Relaxed crystal structures

BaZnO2 (P3121), relaxed in r2SCAN:
{"group": "P3_121", "cell": {"a": 5.879, "c": 6.73}, "sites": [["Zn", "3a", 0.4161, 0, "1/3"], ["Ba", "3b", 0.3458, 0, "5/6"], ["O", "6c", 0.4235, 0.2966, 0.2074]]}

Zn(OH)F (Pnma), relaxed in r2SCAN:
{"group": "Pbnm", "cell": {"a": 4.631, "b": 10.312, "c": 3.127}, "sites": [["Zn", "4c", 0.0153, 0.8714, 0.25], ["F", "4c", 0.719, 0.1993, 0.25], ["O", "4c", 0.21, 0.0538, 0.25], ["H", "4c", 0.4116, 0.0787, 0.25]]}

K4Zn3H2F8 (I4/mmm), relaxed in r2SCAN:
{"group": "I4/mmm", "cell": {"a": 4.153, "c": 28.042}, "sites": [["Zn", "2a", 0, 0, 0], ["Zn", "4e", 0, 0, 0.1435], ["K", "4e", 0, 0, 0.4321], ["K", "4e", 0, 0, 0.3035], ["F", "4c", 0, 0.5, 0], ["F", "4e", 0, 0, 0.0711], ["F", "8g", 0, 0.5, 0.1374], ["H", "4e", 0, 0, 0.2036]]}

Zn16(O2)2(OH)15F13 (P1), relaxed in r2SCAN:
{"group": "P1", "cell": {"a": 8.884, "b": 10.326, "c": 6.164, "alpha": 89.84, "beta": 90.2, "gamma": 87.99}, "sites": [["Zn", "1a", 0.1149, 0.0104, 0.1249], ["Zn", "1a", 0.6433, 0.004, 0.1245], ["Zn", "1a", 0.123, 0.4956, 0.1451], ["Zn", "1a", 0.6129, 0.5156, 0.1247], ["Zn", "1a", 0.1612, 0.4825, 0.6335], ["Zn", "1a", 0.6294, 0.4915, 0.6327], ["Zn", "1a", 0.1315, 0.9891, 0.6211], ["Zn", "1a", 0.6685, 0.986, 0.614], ["Zn", "1a", 0.3954, 0.2597, 0.365], ["Zn", "1a", 0.8976, 0.2473, 0.3773], ["Zn", "1a", 0.394, 0.771, 0.3734], ["Zn", "1a", 0.892, 0.7553, 0.3716], ["Zn", "1a", 0.3696, 0.2176, 0.8702], ["Zn", "1a", 0.8723, 0.2399, 0.8744], ["Zn", "1a", 0.3847, 0.7391, 0.8684], ["Zn", "1a", 0.8806, 0.7253, 0.8744], ["O", "1a", 0.9681, 0.9544, 0.3709], ["O", "1a", 0.8282, 0.0424, 0.3735], ["O", "1a", 0.309, 0.5532, 0.8588], ["O", "1a", 0.4495, 0.4672, 0.8771], ["O", "1a", 0.2669, 0.3386, 0.1199], ["O", "1a", 1.0156, 0.1897, 0.1124], ["O", "1a", 0.5173, 0.1774, 0.1158], ["O", "1a", 1.0167, 0.6748, 0.1272], ["O", "1a", 0.5089, 0.6939, 0.1292], ["O", "1a", 0.2654, 0.3052, 0.6201], ["O", "1a", 0.7564, 0.3133, 0.6221], ["O", "1a", 0.2555, 0.8173, 0.6196], ["O", "1a", 0.7683, 0.806, 0.6261], ["O", "1a", 0.5101, 0.4338, 0.3786], ["O", "1a", 0.0104, 0.4225, 0.3977], ["O", "1a", 0.5223, 0.9372, 0.3754], ["O", "1a", 0.2569, 0.055, 0.8763], ["O", "1a", 0.767, 0.064, 0.875], ["O", "1a", 0.7538, 0.5595, 0.8792], ["H", "1a", 0.3434, 0.3928, 0.05], ["H", "1a", 0.101, 0.246, 0.0981], ["H", "1a", 0.6002, 0.2375, 0.1076], ["H", "1a", 0.1024, 0.7321, 0.119], ["H", "1a", 0.5971, 0.7477, 0.1214], ["H", "1a", 0.1761, 0.253, 0.6071], ["H", "1a", 0.6703, 0.2566, 0.6162], ["H", "1a", 0.1754, 0.7545, 0.6134], ["H", "1a", 0.6784, 0.7538, 0.6172], ["H", "1a", 0.4195, 0.491, 0.3853], ["H", "1a", 0.9218, 0.4811, 0.4084], ["H", "1a", 0.4366, 0.9986, 0.3853], ["H", "1a", 0.3433, -0.0065, 0.8832], ["H", "1a", 0.8564, 0.0056, 0.8819], ["H", "1a", 0.841, 0.4991, 0.8868], ["F", "1a", 0.7477, 0.328, 0.1233], ["F", "1a", 0.242, 0.8318, 0.1307], ["F", "1a", 0.7562, 0.8206, 0.1166], ["F", "1a", 0.0238, 0.1696, 0.6374], ["F", "1a", 0.5244, 0.1639, 0.6152], ["F", "1a", 0.0295, 0.6614, 0.6315], ["F", "1a", 0.5237, 0.6792, 0.6132], ["F", "1a", 0.2661, 0.5814, 0.3746], ["F", "1a", 0.7659, 0.5795, 0.3748], ["F", "1a", 0.2581, 0.0712, 0.3733], ["F", "1a", 0.5105, 0.9153, 0.8696], ["F", "1a", 1.0037, 0.9111, 0.8734], ["F", "1a", 1.0108, 0.4252, 0.8775]]}

Mg5Zn11O(OH)15F15 (P1), relaxed in r2SCAN:
{"group": "P1", "cell": {"a": 9.076, "b": 10.206, "c": 9.146, "alpha": 56.35, "beta": 60.64, "gamma": 90.5}, "sites": [["Mg", "1a", 0.0524, 0.9479, 0.1249], ["Mg", "1a", 0.7109, 0.0569, 0.363], ["Mg", "1a", 0.9394, 0.2874, 0.8865], ["Mg", "1a", 0.5555, 0.4281, 0.1268], ["Mg", "1a", 0.8187, 0.169, 0.6249], ["Zn", "1a", 0.0322, 0.4412, 0.1268], ["Zn", "1a", 0.1946, 0.0428, 0.3943], ["Zn", "1a", 0.4431, 0.2866, 0.8609], ["Zn", "1a", 0.5564, 0.9376, 0.1251], ["Zn", "1a", 0.3181, 0.1598, 0.6282], ["Zn", "1a", 0.3214, 0.6613, 0.6276], ["Zn", "1a", 0.8227, 0.6649, 0.6237], ["Zn", "1a", 0.1933, 0.5594, 0.3748], ["Zn", "1a", 0.6929, 0.5636, 0.3749], ["Zn", "1a", 0.4246, 0.7894, 0.8759], ["Zn", "1a", 0.9202, 0.7964, 0.8765], ["O", "1a", 0.9395, 0.1052, 0.1233], ["O", "1a", 0.4288, 0.1138, 0.1249], ["O", "1a", 0.9332, 0.6165, 0.1223], ["O", "1a", 0.4319, 0.6056, 0.1227], ["O", "1a", 0.9414, -0.0009, 0.6132], ["O", "1a", 0.442, -0.0077, 0.6223], ["O", "1a", 0.9416, 0.4935, 0.6254], ["O", "1a", 0.4344, 0.4847, 0.6322], ["O", "1a", 0.3054, 0.2266, 0.3818], ["O", "1a", 0.8094, 0.2335, 0.3746], ["O", "1a", 0.3168, 0.7344, 0.3735], ["O", "1a", 0.8064, 0.7269, 0.386], ["O", "1a", 0.8094, 0.6219, 0.8726], ["O", "1a", 0.2951, 0.5988, 0.8953], ["O", "1a", 0.806, 0.1198, 0.8801], ["O", "1a", 0.3211, 0.1171, 0.8683], ["H", "1a", 0.5199, 0.1763, 0.1158], ["H", "1a", 0.0222, 0.6806, 0.1139], ["H", "1a", 0.5189, 0.669, 0.1164], ["H", "1a", 0.8596, 0.9419, 0.6076], ["H", "1a", 0.3618, 0.9365, 0.6147], ["H", "1a", 0.8612, 0.436, 0.6195], ["H", "1a", 0.3514, 0.4284, 0.6265], ["H", "1a", 0.2157, 0.2795, 0.3934], ["H", "1a", 0.7166, 0.2825, 0.3854], ["H", "1a", 0.2265, 0.7868, 0.3815], ["H", "1a", 0.7251, 0.7886, 0.3876], ["H", "1a", 0.8959, 0.5657, 0.8724], ["H", "1a", 0.378, 0.5393, 0.9046], ["H", "1a", 0.8838, 0.0567, 0.8997], ["H", "1a", 0.3986, 0.0516, 0.8751], ["F", "1a", 0.6785, 0.2581, 0.1274], ["F", "1a", 0.1769, 0.7624, 0.1259], ["F", "1a", 0.6744, 0.7555, 0.1289], ["F", "1a", 0.6907, 0.8451, 0.6239], ["F", "1a", 0.1886, 0.8354, 0.6371], ["F", "1a", 0.7, 0.3405, 0.6207], ["F", "1a", 0.1904, 0.3432, 0.6286], ["F", "1a", 0.0606, 0.3721, 0.3818], ["F", "1a", 0.5682, 0.388, 0.362], ["F", "1a", 0.0768, 0.8837, 0.3674], ["F", "1a", 0.56, 0.8807, 0.3852], ["F", "1a", 0.0526, 0.4745, 0.8688], ["F", "1a", 0.5426, 0.4588, 0.8939], ["F", "1a", 0.0527, 0.9664, 0.8833], ["F", "1a", 0.5679, 0.9749, 0.8633]]}

Mg5Zn14AlO(OH)20F19 (P1), relaxed in r2SCAN:
{"group": "P1", "cell": {"a": 7.974, "b": 9.114, "c": 10.387, "alpha": 80.66, "beta": 107.94, "gamma": 98.86}, "sites": [["Mg", "1a", 0.9793, 0.1042, 0.0628], ["Mg", "1a", 0.1359, 0.5011, 0.1105], ["Mg", "1a", 0.9318, 0.3039, 0.7236], ["Mg", "1a", 0.4104, 0.2997, 0.2016], ["Mg", "1a", 0.2131, 0.0955, 0.8202], ["Al", "1a", 0.3613, 0.4916, 0.8769], ["Zn", "1a", 0.1785, 0.304, 0.4532], ["Zn", "1a", 0.5713, 0.7013, 0.2555], ["Zn", "1a", 0.7785, 0.903, 0.6577], ["Zn", "1a", 0.0649, 0.6943, 0.7767], ["Zn", "1a", 0.2686, 0.8978, 0.1811], ["Zn", "1a", 0.4689, 0.0953, 0.5776], ["Zn", "1a", 0.6739, 0.2969, 0.9807], ["Zn", "1a", 0.8692, 0.4955, 0.3795], ["Zn", "1a", 0.3343, 0.7078, 0.5304], ["Zn", "1a", 0.5371, 0.9148, 0.9184], ["Zn", "1a", 0.731, 0.1124, 0.3219], ["Zn", "1a", 0.6087, 0.4867, 0.6173], ["Zn", "1a", 0.814, 0.6904, 0.0147], ["Zn", "1a", 0.0094, 0.8875, 0.4108], ["O", "1a", 0.2869, 0.4167, 0.0222], ["O", "1a", 0.0684, 0.1952, 0.9017], ["O", "1a", 0.2691, 0.3957, 0.2951], ["O", "1a", 0.4591, 0.5806, 0.7128], ["O", "1a", 0.6672, 0.7941, 0.0918], ["O", "1a", 0.8699, 0.9945, 0.493], ["O", "1a", 0.9717, 0.6054, 0.937], ["O", "1a", 0.1793, 0.7989, 0.3459], ["O", "1a", 0.378, 0.0041, 0.7428], ["O", "1a", 0.5839, 0.2011, 0.1402], ["O", "1a", 0.778, 0.4037, 0.5425], ["O", "1a", 0.3143, 0.6999, 0.1451], ["O", "1a", 0.5187, 0.8949, 0.5472], ["O", "1a", 0.7161, 0.1003, 0.9427], ["O", "1a", 0.9189, 0.2967, 0.3471], ["O", "1a", 0.1286, 0.492, 0.7503], ["O", "1a", 0.6111, 0.5041, 0.9818], ["O", "1a", 0.8203, 0.7036, 0.3863], ["O", "1a", 0.0274, 0.9055, 0.7892], ["O", "1a", 0.2324, 0.1053, 0.1924], ["O", "1a", 0.4229, 0.3034, 0.5902], ["H", "1a", 0.1515, 0.2781, 0.9487], ["H", "1a", 0.3506, 0.4749, 0.3405], ["H", "1a", 0.5451, 0.6604, 0.7548], ["H", "1a", 0.7514, 0.8722, 0.1383], ["H", "1a", 0.9564, 0.0716, 0.5388], ["H", "1a", 0.8943, 0.5229, 0.8927], ["H", "1a", 0.1081, 0.7131, 0.303], ["H", "1a", 0.299, 0.9218, 0.6996], ["H", "1a", 0.5079, 0.1163, 0.0994], ["H", "1a", 0.6991, 0.3225, 0.4972], ["H", "1a", 0.3274, 0.7151, 0.0537], ["H", "1a", 0.5262, 0.9079, 0.4537], ["H", "1a", 0.7285, 0.1164, 0.8509], ["H", "1a", 0.929, 0.3137, 0.2544], ["H", "1a", 0.138, 0.5082, 0.6572], ["H", "1a", 0.6021, 0.495, 0.0748], ["H", "1a", 0.8019, 0.6923, 0.4763], ["H", "1a", 0.0073, 0.8945, 0.8786], ["H", "1a", 0.2228, 0.0958, 0.2846], ["H", "1a", 0.4008, 0.2952, 0.6783], ["F", "1a", 0.4847, 0.6139, 0.4371], ["F", "1a", 0.6829, 0.8122, 0.8276], ["F", "1a", 0.8869, 0.0146, 0.2247], ["F", "1a", 0.0841, 0.2098, 0.6402], ["F", "1a", 0.7663, 0.3851, 0.8045], ["F", "1a", 0.9656, 0.5823, 0.1998], ["F", "1a", 0.1568, 0.7857, 0.608], ["F", "1a", 0.3555, 0.9905, -0.0022], ["F", "1a", 0.5518, 0.1933, 0.3981], ["F", "1a", 0.3483, 0.6944, 0.8887], ["F", "1a", 0.5433, 0.916, 0.2925], ["F", "1a", 0.7448, 0.1216, 0.6885], ["F", "1a", 0.9457, 0.3149, 0.0923], ["F", "1a", 0.1411, 0.5163, 0.4949], ["F", "1a", 0.6058, 0.479, 0.2427], ["F", "1a", 0.8013, 0.6782, 0.6449], ["F", "1a", 0.0012, 0.8896, 0.0447], ["F", "1a", 0.2044, 0.0787, 0.4486], ["F", "1a", 0.3917, 0.2991, 0.8412]]}

Mg5Zn14ScO(OH)20F19 (P1), relaxed in r2SCAN:
{"group": "P1", "cell": {"a": 8.027, "b": 9.146, "c": 10.449, "alpha": 80.73, "beta": 107.99, "gamma": 98.85}, "sites": [["Mg", "1a", 0.9793, 0.1042, 0.0628], ["Mg", "1a", 0.1325, 0.5043, 0.1163], ["Mg", "1a", 0.9237, 0.3052, 0.7206], ["Mg", "1a", 0.4106, 0.2993, 0.2086], ["Mg", "1a", 0.2109, 0.0955, 0.8177], ["Sc", "1a", 0.3598, 0.4936, 0.8779], ["Zn", "1a", 0.1757, 0.3069, 0.4548], ["Zn", "1a", 0.5701, 0.7041, 0.2523], ["Zn", "1a", 0.7741, 0.9087, 0.654], ["Zn", "1a", 0.055, 0.7002, 0.7714], ["Zn", "1a", 0.2693, 0.9004, 0.1808], ["Zn", "1a", 0.4641, 0.0979, 0.5763], ["Zn", "1a", 0.6792, 0.2954, 0.9825], ["Zn", "1a", 0.8674, 0.4982, 0.3791], ["Zn", "1a", 0.3334, 0.7135, 0.5235], ["Zn", "1a", 0.5342, 0.9176, 0.9173], ["Zn", "1a", 0.7302, 0.1146, 0.3192], ["Zn", "1a", 0.6073, 0.4907, 0.611], ["Zn", "1a", 0.817, 0.6951, 0.0137], ["Zn", "1a", 0.0079, 0.8901, 0.4104], ["O", "1a", 0.2827, 0.4154, 0.0319], ["O", "1a", 0.0643, 0.1959, 0.8988], ["O", "1a", 0.2678, 0.3976, 0.2984], ["O", "1a", 0.4656, 0.5925, 0.696], ["O", "1a", 0.6665, 0.7962, 0.0901], ["O", "1a", 0.8674, 0.998, 0.4904], ["O", "1a", 0.9748, 0.6083, 0.9373], ["O", "1a", 0.1772, 0.8031, 0.3439], ["O", "1a", 0.3761, 0.0057, 0.7406], ["O", "1a", 0.5817, 0.2039, 0.1397], ["O", "1a", 0.7722, 0.4052, 0.5388], ["O", "1a", 0.3126, 0.7029, 0.1447], ["O", "1a", 0.5168, 0.9018, 0.543], ["O", "1a", 0.7177, 0.0998, 0.9434], ["O", "1a", 0.9167, 0.2995, 0.3467], ["O", "1a", 0.1026, 0.4986, 0.7388], ["O", "1a", 0.6343, 0.5033, 0.9929], ["O", "1a", 0.8193, 0.7066, 0.3834], ["O", "1a", 0.0212, 0.9101, 0.7857], ["O", "1a", 0.2311, 0.1063, 0.1923], ["O", "1a", 0.4211, 0.3055, 0.5885], ["H", "1a", 0.1446, 0.2755, 0.9483], ["H", "1a", 0.3489, 0.4772, 0.343], ["H", "1a", 0.551, 0.6706, 0.7406], ["H", "1a", 0.7493, 0.8743, 0.1367], ["H", "1a", 0.9535, 0.0749, 0.5358], ["H", "1a", 0.8968, 0.5258, 0.8943], ["H", "1a", 0.1058, 0.7176, 0.3013], ["H", "1a", 0.3002, 0.9216, 0.6989], ["H", "1a", 0.5049, 0.1204, 0.0981], ["H", "1a", 0.6933, 0.325, 0.4928], ["H", "1a", 0.3204, 0.7213, 0.0523], ["H", "1a", 0.5255, 0.9158, 0.4505], ["H", "1a", 0.7283, 0.1163, 0.8517], ["H", "1a", 0.9289, 0.3156, 0.2553], ["H", "1a", 0.115, 0.5158, 0.647], ["H", "1a", 0.6254, 0.4924, 0.0856], ["H", "1a", 0.7993, 0.6969, 0.4722], ["H", "1a", 0.0019, 0.8991, 0.8747], ["H", "1a", 0.2185, 0.0962, 0.2833], ["H", "1a", 0.4046, 0.2949, 0.6781], ["F", "1a", 0.4835, 0.6185, 0.4291], ["F", "1a", 0.6822, 0.8148, 0.8267], ["F", "1a", 0.8862, 0.0169, 0.2238], ["F", "1a", 0.0809, 0.2133, 0.6396], ["F", "1a", 0.762, 0.3869, 0.8026], ["F", "1a", 0.9676, 0.5859, 0.2009], ["F", "1a", 0.1552, 0.7894, 0.6047], ["F", "1a", 0.3527, 0.9931, -0.0035], ["F", "1a", 0.5504, 0.1951, 0.3963], ["F", "1a", 0.3405, 0.7155, 0.8873], ["F", "1a", 0.5427, 0.9192, 0.2897], ["F", "1a", 0.7407, 0.124, 0.6875], ["F", "1a", 0.9482, 0.3145, 0.0937], ["F", "1a", 0.1373, 0.5197, 0.492], ["F", "1a", 0.6045, 0.4802, 0.2435], ["F", "1a", 0.7978, 0.6863, 0.639], ["F", "1a", 0.0015, 0.8915, 0.0438], ["F", "1a", 0.2009, 0.0823, 0.447], ["F", "1a", 0.3964, 0.2829, 0.8421]]}

YMg5Zn14O(OH)20F19 (P1), relaxed in r2SCAN:
{"group": "P1", "cell": {"a": 8.063, "b": 9.175, "c": 10.496, "alpha": 80.83, "beta": 108.02, "gamma": 98.92}, "sites": [["Mg", "1a", 0.9793, 0.1042, 0.0628], ["Mg", "1a", 0.1298, 0.5032, 0.1188], ["Mg", "1a", 0.9172, 0.3057, 0.7198], ["Mg", "1a", 0.4063, 0.2986, 0.2106], ["Mg", "1a", 0.2075, 0.095, 0.8169], ["Y", "1a", 0.3579, 0.4957, 0.8734], ["Zn", "1a", 0.172, 0.3078, 0.4561], ["Zn", "1a", 0.5673, 0.7045, 0.2498], ["Zn", "1a", 0.7689, 0.9125, 0.6511], ["Zn", "1a", 0.0449, 0.7045, 0.7683], ["Zn", "1a", 0.2681, 0.9007, 0.1806], ["Zn", "1a", 0.4587, 0.0987, 0.5745], ["Zn", "1a", 0.6817, 0.2926, 0.9853], ["Zn", "1a", 0.8639, 0.4988, 0.3779], ["Zn", "1a", 0.3293, 0.7165, 0.5177], ["Zn", "1a", 0.5311, 0.9201, 0.9162], ["Zn", "1a", 0.7271, 0.1152, 0.3175], ["Zn", "1a", 0.6048, 0.4917, 0.6057], ["Zn", "1a", 0.8178, 0.6969, 0.0142], ["Zn", "1a", 0.0042, 0.891, 0.4095], ["O", "1a", 0.2743, 0.4093, 0.0389], ["O", "1a", 0.0627, 0.1986, 0.8976], ["O", "1a", 0.2646, 0.3974, 0.3015], ["O", "1a", 0.4677, 0.5994, 0.6861], ["O", "1a", 0.6635, 0.7966, 0.0881], ["O", "1a", 0.8639, 0.9997, 0.4886], ["O", "1a", 0.9741, 0.6096, 0.9373], ["O", "1a", 0.1728, 0.8046, 0.342], ["O", "1a", 0.3729, 0.0064, 0.7388], ["O", "1a", 0.5786, 0.2042, 0.1396], ["O", "1a", 0.7675, 0.4047, 0.5364], ["O", "1a", 0.3098, 0.7039, 0.1445], ["O", "1a", 0.5131, 0.9049, 0.5402], ["O", "1a", 0.7183, 0.0985, 0.9438], ["O", "1a", 0.9135, 0.3001, 0.3469], ["O", "1a", 0.0828, 0.5043, 0.7303], ["O", "1a", 0.6465, 0.5008, 0.9998], ["O", "1a", 0.8164, 0.7074, 0.3813], ["O", "1a", 0.0142, 0.9133, 0.7834], ["O", "1a", 0.2287, 0.1044, 0.1934], ["O", "1a", 0.4186, 0.3061, 0.5874], ["H", "1a", 0.1415, 0.2766, 0.9515], ["H", "1a", 0.3456, 0.4774, 0.3449], ["H", "1a", 0.5538, 0.6773, 0.7299], ["H", "1a", 0.7454, 0.8747, 0.1349], ["H", "1a", 0.9501, 0.0764, 0.5335], ["H", "1a", 0.8959, 0.5271, 0.8953], ["H", "1a", 0.1014, 0.7194, 0.2993], ["H", "1a", 0.2988, 0.9214, 0.6982], ["H", "1a", 0.5008, 0.1216, 0.0978], ["H", "1a", 0.6888, 0.3249, 0.49], ["H", "1a", 0.3137, 0.7243, 0.0516], ["H", "1a", 0.523, 0.9194, 0.4484], ["H", "1a", 0.7275, 0.1159, 0.8522], ["H", "1a", 0.9274, 0.3151, 0.2565], ["H", "1a", 0.0934, 0.5222, 0.6385], ["H", "1a", 0.6366, 0.4892, 0.0918], ["H", "1a", 0.7951, 0.6989, 0.4691], ["H", "1a", -0.005, 0.9023, 0.872], ["H", "1a", 0.2147, 0.0941, 0.2835], ["H", "1a", 0.4071, 0.2921, 0.6783], ["F", "1a", 0.4808, 0.6206, 0.4248], ["F", "1a", 0.678, 0.8141, 0.826], ["F", "1a", 0.8836, 0.017, 0.223], ["F", "1a", 0.0786, 0.2161, 0.6401], ["F", "1a", 0.7561, 0.3874, 0.8011], ["F", "1a", 0.9671, 0.5872, 0.2016], ["F", "1a", 0.1521, 0.7909, 0.6022], ["F", "1a", 0.3494, 0.9942, -0.0042], ["F", "1a", 0.5475, 0.1951, 0.3953], ["F", "1a", 0.3302, 0.7286, 0.8854], ["F", "1a", 0.5408, 0.9196, 0.2885], ["F", "1a", 0.7363, 0.125, 0.6868], ["F", "1a", 0.9464, 0.3122, 0.0961], ["F", "1a", 0.1332, 0.5214, 0.4904], ["F", "1a", 0.6021, 0.4804, 0.2441], ["F", "1a", 0.7921, 0.6914, 0.6348], ["F", "1a", -0.0005, 0.8923, 0.0424], ["F", "1a", 0.1964, 0.0833, 0.4466], ["F", "1a", 0.4014, 0.2719, 0.842]]}

Mg3Zn16AlO(OH)20F19 (P1), relaxed in r2SCAN:
{"group": "P1", "cell": {"a": 7.979, "b": 9.139, "c": 10.37, "alpha": 80.68, "beta": 107.91, "gamma": 98.63}, "sites": [["Mg", "1a", 0.9796, 0.1053, 0.062], ["Mg", "1a", 0.1358, 0.5006, 0.1103], ["Mg", "1a", 0.4105, 0.299, 0.2019], ["Al", "1a", 0.3652, 0.4941, 0.8775], ["Zn", "1a", 0.9398, 0.3109, 0.7249], ["Zn", "1a", 0.2047, 0.0874, 0.8176], ["Zn", "1a", 0.1774, 0.3032, 0.4528], ["Zn", "1a", 0.5716, 0.7013, 0.2568], ["Zn", "1a", 0.7744, 0.9028, 0.6557], ["Zn", "1a", 0.064, 0.6935, 0.7764], ["Zn", "1a", 0.2691, 0.8971, 0.1816], ["Zn", "1a", 0.4674, 0.0963, 0.5771], ["Zn", "1a", 0.6713, 0.2976, 0.9798], ["Zn", "1a", 0.8692, 0.4948, 0.3801], ["Zn", "1a", 0.3337, 0.7083, 0.5298], ["Zn", "1a", 0.5401, 0.9174, 0.9212], ["Zn", "1a", 0.7311, 0.1129, 0.3216], ["Zn", "1a", 0.6071, 0.4859, 0.6196], ["Zn", "1a", 0.8138, 0.6903, 0.0154], ["Zn", "1a", 0.0089, 0.8872, 0.4109], ["O", "1a", 0.285, 0.4141, 0.0203], ["O", "1a", 0.0738, 0.1979, 0.8982], ["O", "1a", 0.2686, 0.3948, 0.2949], ["O", "1a", 0.4599, 0.5846, 0.7129], ["O", "1a", 0.6696, 0.7947, 0.094], ["O", "1a", 0.869, 0.994, 0.4924], ["O", "1a", 0.9718, 0.6059, 0.9372], ["O", "1a", 0.1781, 0.7987, 0.3452], ["O", "1a", 0.3753, 0.0046, 0.7453], ["O", "1a", 0.5836, 0.2009, 0.1397], ["O", "1a", 0.7809, 0.4023, 0.547], ["O", "1a", 0.3147, 0.6979, 0.1464], ["O", "1a", 0.5152, 0.8953, 0.5465], ["O", "1a", 0.7185, 0.1015, 0.9417], ["O", "1a", 0.9169, 0.2977, 0.3452], ["O", "1a", 0.1326, 0.4962, 0.7492], ["O", "1a", 0.6126, 0.5072, 0.985], ["O", "1a", 0.8208, 0.7021, 0.3876], ["O", "1a", 0.0219, 0.9021, 0.7893], ["O", "1a", 0.2322, 0.1055, 0.191], ["O", "1a", 0.4233, 0.3034, 0.5905], ["H", "1a", 0.16, 0.2811, 0.9466], ["H", "1a", 0.3501, 0.4733, 0.3407], ["H", "1a", 0.5455, 0.6646, 0.754], ["H", "1a", 0.7538, 0.8722, 0.1409], ["H", "1a", 0.9551, 0.0712, 0.5381], ["H", "1a", 0.8931, 0.5241, 0.8933], ["H", "1a", 0.1074, 0.713, 0.3024], ["H", "1a", 0.2981, 0.922, 0.7017], ["H", "1a", 0.5076, 0.1163, 0.0991], ["H", "1a", 0.7052, 0.3184, 0.5045], ["H", "1a", 0.3279, 0.7144, 0.0548], ["H", "1a", 0.5226, 0.909, 0.4527], ["H", "1a", 0.7285, 0.1177, 0.8489], ["H", "1a", 0.9266, 0.3151, 0.2523], ["H", "1a", 0.141, 0.5106, 0.6556], ["H", "1a", 0.604, 0.4974, 0.0783], ["H", "1a", 0.8027, 0.6915, 0.4778], ["H", "1a", 0.0024, 0.8917, 0.8791], ["H", "1a", 0.2214, 0.0964, 0.2831], ["H", "1a", 0.4, 0.2944, 0.6785], ["F", "1a", 0.4849, 0.6125, 0.4382], ["F", "1a", 0.6812, 0.813, 0.8283], ["F", "1a", 0.8877, 0.0153, 0.2244], ["F", "1a", 0.085, 0.2107, 0.629], ["F", "1a", 0.7605, 0.3893, 0.8078], ["F", "1a", 0.9663, 0.5822, 0.2002], ["F", "1a", 0.1574, 0.788, 0.6087], ["F", "1a", 0.3613, 0.9851, 1.0047], ["F", "1a", 0.5531, 0.194, 0.3983], ["F", "1a", 0.3481, 0.6946, 0.8906], ["F", "1a", 0.5433, 0.9155, 0.2937], ["F", "1a", 0.7393, 0.117, 0.6876], ["F", "1a", 0.9464, 0.3149, 0.0904], ["F", "1a", 0.1409, 0.5172, 0.4945], ["F", "1a", 0.6048, 0.4784, 0.2445], ["F", "1a", 0.8004, 0.6782, 0.6448], ["F", "1a", 0.0019, 0.8915, 0.0434], ["F", "1a", 0.2049, 0.0781, 0.4472], ["F", "1a", 0.4005, 0.3084, 0.8405]]}
